Relaxed surfaces of ThMoC2 (Pnma)

Miller indices refer to the conventional cell with roughly a = 5.9 Å, b = 3.5 Å, c = 11.0 Å. A slab's termination, or an adsorbate's site, needn't be the most stable one. Unless it was free, the lattice is the bulk crystal's, which may come from another functional.

A (001) slab (8 C, 4 Mo and 4 Th atoms), relaxed in r2SCAN:
16
Lattice="3.4949 0 0 0 5.8814 0 0 0 26.2527" pbc="T T F"
C 0.874 3.806 8.11
Mo 2.621 3.482 8.957
Th 0.874 0.424 9.079
C 2.621 1.913 10.23
C 2.621 4.968 10.284
Th 0.874 3.382 11.615
Mo 2.621 0.444 12.008
C 0.874 1.287 12.986
C 2.621 4.594 13.267
Mo 0.874 5.437 14.244
Th 2.621 2.5 14.638
C 0.874 0.913 15.969
C 0.874 3.968 16.023
Th 2.621 5.458 17.173
Mo 0.874 2.399 17.296
C 2.621 2.076 18.143

A (102) slab (24 C, 12 Mo and 12 Th atoms), relaxed in r2SCAN:
48
Lattice="3.4949 0 0 0 16.1495 0 0 0 26.6261" pbc="T T F"
Th 2.621 0.9 7.913
C 0.874 2.575 7.883
Th 2.621 4.585 8.142
C 0.874 14.497 8.275
Mo 2.621 13.437 8.632
C 2.621 7.116 8.715
C 2.621 11.337 8.668
Mo 2.621 9.315 8.99
C 0.874 4.748 9.793
Mo 0.874 7.043 9.762
C 0.874 9.18 10.116
Mo 0.874 2.585 10.215
C 2.621 1.332 10.255
Th 0.874 11.601 10.549
C 2.621 13.554 10.603
Th 0.874 15.482 10.72
Th 2.621 5.019 11.816
C 0.874 6.851 11.921
Th 2.621 8.797 12.141
C 0.874 2.955 12.323
Mo 2.621 1.711 12.446
C 2.621 11.312 12.647
C 2.621 15.703 12.612
Mo 2.621 13.521 12.769
Mo 0.874 11.196 13.857
C 0.874 9.014 14.014
C 0.874 13.405 13.979
Mo 0.874 6.857 14.18
C 2.621 5.613 14.303
Th 0.874 15.92 14.485
C 2.621 1.717 14.705
Th 0.874 3.549 14.81
Th 2.621 9.235 15.906
C 0.874 11.164 16.023
Th 2.621 13.116 16.077
Mo 2.621 5.983 16.411
C 0.874 7.236 16.371
C 2.621 15.537 16.511
C 2.621 3.82 16.833
Mo 2.621 1.525 16.864
Mo 0.874 15.402 17.636
C 0.874 1.451 17.911
Mo 0.874 11.28 17.995
C 0.874 13.38 17.958
C 2.621 10.22 18.351
Th 0.874 3.983 18.484
C 2.621 5.993 18.743
Th 0.874 7.668 18.713

A (101) slab (32 C, 16 Mo and 16 Th atoms), relaxed in r2SCAN with the first 26 atoms held:
64
Lattice="3.4949 0 0 0 25.0625 0 0 0 26.0068" pbc="T T F"
C 2.621 8.244 11.156
C 2.621 20.775 11.156
C 0.874 5.664 11.705
Mo 2.621 10.356 11.679
C 0.874 18.195 11.705
Mo 2.621 22.887 11.679
C 0.874 11.548 11.908
C 0.874 24.079 11.908
Th 2.621 1.143 12.13
Th 2.621 13.674 12.13
C 0.874 2.882 12.856
C 0.874 15.414 12.856
Th 0.874 7.873 13.003
Th 0.874 20.404 13.003
Th 2.621 4.658 13.591
Th 2.621 17.19 13.591
C 2.621 9.649 13.739
C 2.621 22.18 13.739
Th 0.874 11.388 14.465
Th 0.874 23.92 14.465
C 2.621 0.983 14.687
C 2.621 13.515 14.687
Mo 0.874 2.176 14.915
C 2.621 6.867 14.89
Mo 0.874 14.707 14.915
C 2.621 19.398 14.89
Th 0.874 5.344 7.949
Th 2.621 2.057 8.523
C 2.621 6.936 8.485
Th 2.621 14.6 8.519
C 2.621 19.504 8.988
Th 0.874 8.69 9.272
Th 0.874 21.176 9.32
C 2.621 10.863 9.416
C 2.621 23.461 9.419
C 2.621 4.2 9.558
C 2.621 16.5 9.846
Mo 0.874 11.844 9.921
Mo 0.874 24.409 9.923
C 0.874 13.948 9.982
C 0.874 1.466 10.074
Mo 2.621 6.131 10.621
Mo 2.621 18.507 10.577
Mo 0.874 3.668 10.793
Mo 0.874 16.187 10.875
C 0.874 4.18 15.449
Mo 2.621 8.909 15.719
C 0.874 16.773 15.701
Mo 2.621 21.4 15.749
Mo 0.874 19.124 15.935
Mo 0.874 6.531 16.001
C 2.621 11.092 16.336
C 0.874 8.624 16.544
Mo 2.621 12.955 16.648
C 2.621 23.612 16.586
Mo 2.621 0.647 16.683
C 0.874 20.999 16.808
C 0.874 17.531 17.068
C 0.874 1.572 17.18
C 0.874 13.937 17.176
Th 2.621 3.882 17.307
Th 2.621 16.002 17.38
C 0.874 5.544 17.595
Th 0.874 22.946 18.083

A (103) slab (32 C, 16 Mo and 16 Th atoms), relaxed in r2SCAN:
64
Lattice="3.4949 0 0 0 20.827 0 0 0 29.5469" pbc="T T F"
C 0.874 3.767 8.016
Mo 2.621 2.927 8.406
C 2.621 0.958 8.929
Th 2.621 15.15 9.633
Mo 2.621 19.883 9.639
C 2.621 17.706 9.743
C 0.874 13.154 9.763
Th 0.874 5.355 9.961
Th 2.621 11.497 10.104
C 2.621 3.612 10.326
Th 0.874 1.653 10.683
Mo 0.874 17.842 10.8
C 0.874 20.014 10.751
C 0.874 9.146 10.864
C 0.874 15.625 11.245
Mo 2.621 8.213 11.481
C 2.621 6.172 11.671
Mo 0.874 13.597 12.044
C 2.621 12.383 12.324
Mo 2.621 3.946 12.49
C 2.621 1.806 12.781
Th 2.621 20.062 12.794
C 0.874 18.1 12.952
Th 0.874 10.524 13.182
Th 2.621 16.278 13.173
C 2.621 8.585 13.402
Th 0.874 6.609 13.674
C 0.874 4.121 13.789
Mo 0.874 1.976 13.984
C 0.874 14.356 14.048
Mo 2.621 13.166 14.408
C 0.874 20.629 14.577
C 2.621 11.06 14.969
Mo 0.874 18.522 15.138
C 2.621 17.332 15.499
Mo 2.621 8.886 15.563
C 2.621 6.741 15.758
Th 2.621 4.252 15.873
C 0.874 2.277 16.145
Th 2.621 0.338 16.365
Th 0.874 15.41 16.374
C 2.621 13.588 16.595
C 0.874 9.056 16.765
Th 0.874 11.627 16.753
Mo 0.874 6.915 17.057
C 0.874 19.306 17.223
Mo 2.621 18.092 17.503
C 0.874 4.69 17.876
Mo 0.874 2.648 18.066
C 2.621 16.063 18.302
C 2.621 1.715 18.683
Mo 2.621 13.847 18.747
C 2.621 11.675 18.796
Th 2.621 9.209 18.864
C 0.874 7.25 19.221
Th 0.874 20.191 19.442
Th 2.621 5.507 19.586
C 0.874 13.983 19.804
C 2.621 18.535 19.784
Mo 0.874 11.805 19.908
Th 0.874 16.538 19.914
C 0.874 9.904 20.618
Mo 0.874 7.935 21.141
C 2.621 7.095 21.531

A (112) slab (32 C, 16 Mo and 16 Th atoms), relaxed in r2SCAN:
64
Lattice="6.8415 0 0 -3.2708 12.5916 0 0 0 26.1917" pbc="T T F"
C 3.907 0.931 8.135
C 1.388 4.552 8.432
C 1.366 10.262 8.794
Th 3.547 11.622 8.838
C 4.116 6.982 8.966
Th -0.682 8.814 9.008
Mo 2.674 8.399 9.113
Th 1.894 2.345 9.208
Th -0.796 5.144 9.172
Mo 0.362 12.015 9.234
C 3.955 3.754 9.4
C 1.071 7.166 9.372
Mo 5.039 1.984 9.487
Mo 2.603 5.524 9.475
C 3.93 9.691 10.22
C -1.422 12.359 10.37
C 5.064 0.08 10.551
C -0.356 2.991 10.645
Mo 0.921 7.066 11.447
C -0.397 8.837 11.451
C 2.369 5.411 11.582
Th 1.802 10.231 11.566
Mo -1.62 10.651 11.643
Th 4.336 7.444 11.693
Mo 3.379 0.583 11.846
C 2.144 2.345 11.92
Th 4.289 3.756 11.929
C -0.648 5.7 11.933
Th 0.019 0.902 12.065
Mo 0.876 4.057 12.077
C 2.136 8.096 12.91
C 3.699 10.912 13.107
C -0.128 11.404 13.085
C 4.706 1.628 13.282
Mo -0.876 5.667 14.115
Th -0.019 8.822 14.126
C 0.648 4.024 14.259
Th 2.552 5.968 14.262
C 4.698 7.379 14.272
Mo 3.462 9.141 14.346
Th 2.505 2.28 14.499
Mo -1.65 11.664 14.549
C 4.473 4.313 14.609
Th 1.769 12.085 14.626
C 0.397 0.887 14.74
Mo 5.92 2.658 14.745
C 0.356 6.733 15.546
C 1.778 9.644 15.641
C -1.849 9.956 15.822
C 2.911 0.033 15.972
Mo 4.239 4.2 16.717
Mo 1.803 7.74 16.705
C 5.771 2.558 16.82
C 2.887 5.97 16.792
Th 0.796 4.58 17.019
Th -1.894 7.379 16.984
Mo 3.209 10.3 16.958
Mo 4.168 1.325 17.079
Th 0.682 0.91 17.184
C 2.725 2.742 17.226
Th 0.023 10.693 17.354
C 2.205 12.054 17.398
C 5.454 5.172 17.76
C 2.935 8.793 18.057

A (101) slab (32 C, 16 Mo and 16 Th atoms), relaxed in r2SCAN:
64
Lattice="3.4949 0 0 0 25.0625 0 0 0 26.5948" pbc="T T F"
Th 0.874 5.225 8.007
C 2.621 6.815 8.487
Th 2.621 14.558 8.63
Th 0.874 21.538 9.223
Th 0.874 8.657 9.251
C 2.621 23.673 9.382
C 2.621 10.856 9.495
C 2.621 19.96 9.541
C 2.621 4.113 9.652
C 2.621 16.512 9.882
Mo 0.874 24.689 9.875
Mo 0.874 11.82 10.033
C 0.874 1.516 10.14
C 0.874 13.907 10.115
Mo 2.621 6.15 10.658
Mo 2.621 18.37 10.715
Mo 0.874 3.729 10.761
C 2.621 20.797 10.864
Mo 0.874 16.104 10.977
C 2.621 8.247 11.069
Mo 2.621 22.959 11.631
C 0.874 5.673 11.77
Mo 2.621 10.265 11.758
C 0.874 18.079 11.864
C 0.874 24.194 11.863
Th 2.621 1.259 12.039
C 0.874 11.521 12.042
Th 2.621 13.614 12.26
C 0.874 2.952 12.764
Th 0.874 20.399 12.842
Th 0.874 7.841 13.01
C 0.874 15.352 12.978
Th 2.621 4.69 13.585
C 2.621 22.242 13.617
C 2.621 9.579 13.831
Th 2.621 17.195 13.753
Th 0.874 23.98 14.335
C 2.621 1.011 14.552
Th 0.874 11.272 14.556
C 2.621 13.399 14.732
C 2.621 19.515 14.731
Mo 0.874 2.266 14.836
C 2.621 6.858 14.825
Mo 0.874 14.635 14.964
C 0.874 4.284 15.526
Mo 2.621 21.49 15.617
C 0.874 16.796 15.731
Mo 2.621 8.802 15.834
Mo 0.874 6.381 15.937
Mo 0.874 19.223 15.88
C 2.621 11.015 16.454
C 2.621 23.686 16.479
Mo 2.621 0.711 16.561
Mo 2.621 12.905 16.719
C 0.874 21.082 16.713
C 0.874 8.418 16.942
C 0.874 1.675 17.1
C 0.874 17.633 17.054
C 0.874 13.921 17.213
Th 2.621 3.874 17.344
Th 2.621 16.056 17.372
Th 0.874 23.036 17.965
C 0.874 5.716 18.108
Th 2.621 7.306 18.588
